Relaxed crystal structures

Fe15Ge8O36 (P-1), relaxed in r2SCAN+U:
{"group": "P-1", "cell": {"a": 7.835, "b": 9.008, "c": 10.486, "alpha": 65.99, "beta": 81.51, "gamma": 79.33}, "sites": [["Fe", "1a", 0, 0, 0], ["Fe", "2i", 0.037, 0.7637, 0.8025], ["Fe", "2i", 0.1651, 0.727, 0.4849], ["Fe", "2i", 0.1896, 0.0461, 0.488], ["Fe", "2i", 0.1907, 0.3883, 0.4881], ["Fe", "2i", 0.2544, 0.0891, 0.7503], ["Fe", "2i", 0.3088, 0.4382, 0.9994], ["Fe", "2i", 0.3374, 0.7761, 0.0067], ["Ge", "2i", 0.0084, 0.4102, 0.8067], ["Ge", "2i", 0.317, 0.0225, 0.1774], ["Ge", "2i", 0.4764, 0.7487, 0.6943], ["Ge", "2i", 0.4787, 0.4093, 0.6917], ["O", "2i", 0.0247, 0.5077, 0.6188], ["O", "2i", 0.0467, 0.8583, 0.6052], ["O", "2i", 0.0905, 0.1851, 0.5974], ["O", "2i", 0.1103, 0.2082, 0.8589], ["O", "2i", 0.1112, 0.5347, 0.8581], ["O", "2i", 0.1446, 0.885, 0.8701], ["O", "2i", 0.1987, 0.2226, 0.1249], ["O", "2i", 0.2025, 0.5852, 0.1092], ["O", "2i", 0.2232, 0.9122, 0.1091], ["O", "2i", 0.2785, 0.9364, 0.3607], ["O", "2i", 0.3072, 0.5857, 0.3874], ["O", "2i", 0.3064, 0.2554, 0.3759], ["O", "2i", 0.3638, 0.9474, 0.6288], ["O", "2i", 0.3624, 0.3017, 0.6362], ["O", "2i", 0.3842, 0.6217, 0.6347], ["O", "2i", 0.4566, 0.6562, 0.8791], ["O", "2i", 0.459, 0.9737, 0.868], ["O", "2i", 0.4676, 0.3309, 0.8743]]}
